Relaxed structures: K(110) on Sr-ended SrHfO3(101) (orthorhombic perovskite structure)

The metal film is strained to fit the substrate, and the learned potential PET-MAD placed it. DFT then relaxed the substrate's upper half and the film's two nearest planes, with the rest of the film rigid.

The strained film alone (28 K atoms), relaxed in r2SCAN+rVV10:
28
Lattice="-8.1563 0 0 0 -16.2785 0 0 0 35.681" pbc="T T F"
K -2.263 -0.036 16.719
K -5.774 -5.132 18.532
K -6.312 -10.565 18.566
K -2.083 -8.029 18.887
K -6.338 -15.964 18.977
K -2.197 -12.821 19.222
K -1.635 -3.44 19.192
K -6.209 -7.81 22.318
K -3.688 -0.902 22.369
K -5.12 -12.521 22.645
K -0.369 -14.903 22.739
K -7.174 -3.175 22.736
K -1.496 -10.219 22.796
K -2.663 -5.591 22.836
K -5.954 -15.696 26.423
K -2.459 -13.37 26.423
K -7.12 -11.045 26.423
K -3.624 -8.719 26.423
K -0.128 -6.394 26.423
K -4.789 -4.068 26.423
K -1.294 -1.743 26.423
K -0.128 -14.533 30.172
K -4.789 -12.207 30.172
K -1.294 -9.882 30.172
K -5.955 -7.556 30.172
K -2.459 -5.231 30.172
K -7.12 -2.905 30.172
K -3.624 -0.58 30.172

The substrate's slab alone (24 Hf, 72 O and 24 Sr atoms), relaxed in r2SCAN+rVV10:
120
Lattice="-8.1563 0 0 0 -16.2785 0 0 0 35.681" pbc="T T F"
O -6.122 -14.24 5.5
O -6.122 -6.101 5.5
O -1.865 -10.171 5.634
O -1.865 -2.032 5.634
O -4.033 -12.15 5.71
O -4.033 -8.191 5.711
O -4.033 -4.011 5.71
O -4.033 -0.052 5.711
Hf -6.05 -16.215 5.914
Hf -6.05 -12.266 5.914
Hf -2.015 -12.176 5.939
Hf -2.015 -8.168 5.939
Hf -6.05 -8.076 5.914
Hf -6.05 -4.127 5.914
Hf -2.015 -4.036 5.939
Hf -2.015 -0.028 5.939
O -8.111 -16.231 6.132
O -2.011 -14.241 6.119
O -8.111 -12.25 6.132
O -6.13 -10.171 6.062
O -8.111 -8.092 6.132
O -2.011 -6.102 6.119
O -8.111 -4.111 6.132
O -6.13 -2.032 6.062
Sr -4.105 -10.172 7.646
Sr -4.105 -2.033 7.646
Sr -8.143 -10.172 7.68
Sr -8.143 -2.033 7.68
O -5.844 -15.959 7.849
Sr -8.049 -14.241 7.774
O -5.843 -12.522 7.849
O -5.844 -7.82 7.849
Sr -8.049 -6.101 7.774
O -5.843 -4.383 7.849
Sr -3.907 -14.242 7.861
O -2.255 -11.919 7.866
O -2.254 -8.427 7.866
Sr -3.907 -6.103 7.861
O -2.255 -3.78 7.866
O -2.254 -0.288 7.866
O -1.764 -14.243 9.518
O -1.764 -6.104 9.518
O -5.722 -10.173 9.631
O -5.722 -2.034 9.631
O -8.105 -11.894 9.659
O -8.106 -8.455 9.66
O -8.105 -3.754 9.659
O -8.106 -0.316 9.66
Hf -6.075 -16.273 9.916
Hf -1.977 -16.271 9.923
Hf -6.074 -12.213 9.915
Hf -1.978 -12.216 9.923
Hf -6.075 -8.134 9.916
Hf -1.977 -8.132 9.923
Hf -6.074 -4.074 9.915
Hf -1.978 -4.076 9.923
O -6.416 -14.244 10.115
O -6.416 -6.104 10.115
O -4.029 -15.977 10.154
O -4.029 -12.51 10.154
O -2.215 -10.174 10.237
O -4.029 -7.838 10.154
O -4.029 -4.371 10.154
O -2.215 -2.035 10.237
Sr -4.143 -10.174 11.822
Sr -0.018 -10.174 11.78
Sr -4.143 -2.034 11.822
Sr -0.018 -2.034 11.78
O -1.749 -15.963 11.937
O -1.749 -12.524 11.937
O -6.29 -11.908 11.944
O -6.29 -8.439 11.944
O -1.749 -7.824 11.937
O -1.749 -4.385 11.937
O -6.29 -3.769 11.944
O -6.29 -0.3 11.944
Sr -8.017 -14.243 12.047
Sr -3.91 -14.244 11.974
Sr -8.017 -6.104 12.047
Sr -3.91 -6.104 11.974
O -5.754 -14.243 13.701
O -1.585 -10.174 13.738
O -5.754 -6.104 13.701
O -1.585 -2.035 13.738
O -4.02 -11.832 13.792
O -4.02 -8.515 13.793
O -4.02 -3.693 13.792
O -4.02 -0.376 13.793
Hf -1.985 -16.265 14.014
Hf -6.057 -12.187 14.028
Hf -1.985 -12.222 14.014
Hf -6.057 -8.161 14.028
Hf -1.985 -8.126 14.014
Hf -1.985 -4.082 14.014
Hf -6.057 -4.047 14.028
Hf -6.057 -0.022 14.028
O -8.094 -15.906 14.179
O -2.405 -14.243 14.179
O -8.094 -12.58 14.179
O -8.094 -7.767 14.179
O -2.405 -6.104 14.179
O -8.094 -4.441 14.179
O -6.367 -10.174 14.373
O -6.367 -2.035 14.373
Sr -4 -10.174 15.806
Sr -0.233 -10.174 15.836
Sr -4 -2.035 15.806
Sr -0.233 -2.035 15.836
Sr -7.792 -14.243 15.948
Sr -4.102 -14.244 15.929
Sr -7.792 -6.104 15.948
Sr -4.102 -6.104 15.929
O -5.88 -15.933 16.031
O -5.879 -12.553 16.031
O -2.108 -11.877 16.012
O -2.108 -8.471 16.012
O -5.88 -7.794 16.031
O -5.879 -4.414 16.031
O -2.108 -3.738 16.012
O -2.108 -0.332 16.012

The strained film alone (28 K atoms), relaxed in r2SCAN+rVV10:
28
Lattice="-8.1563 0 0 0 -16.2785 0 0 0 35.681" pbc="T T F"
K -6.11 -15.368 18.187
K -2.614 -13.043 18.187
K -7.275 -10.717 18.187
K -3.779 -8.392 18.187
K -0.284 -6.066 18.187
K -4.944 -3.741 18.187
K -1.449 -1.415 18.187
K -0.289 -14.195 22.038
K -4.949 -11.87 22.038
K -1.454 -9.544 22.038
K -6.114 -7.219 22.038
K -2.619 -4.893 22.038
K -7.28 -2.568 22.038
K -3.784 -0.242 22.038
K -6.113 -15.363 25.739
K -2.618 -13.038 25.739
K -7.278 -10.712 25.739
K -3.783 -8.387 25.739
K -0.287 -6.061 25.739
K -4.948 -3.736 25.739
K -1.452 -1.41 25.739
K -0.287 -14.201 29.488
K -4.948 -11.875 29.488
K -1.452 -9.55 29.488
K -6.113 -7.224 29.488
K -2.618 -4.899 29.488
K -7.278 -2.573 29.488
K -3.783 -0.248 29.488
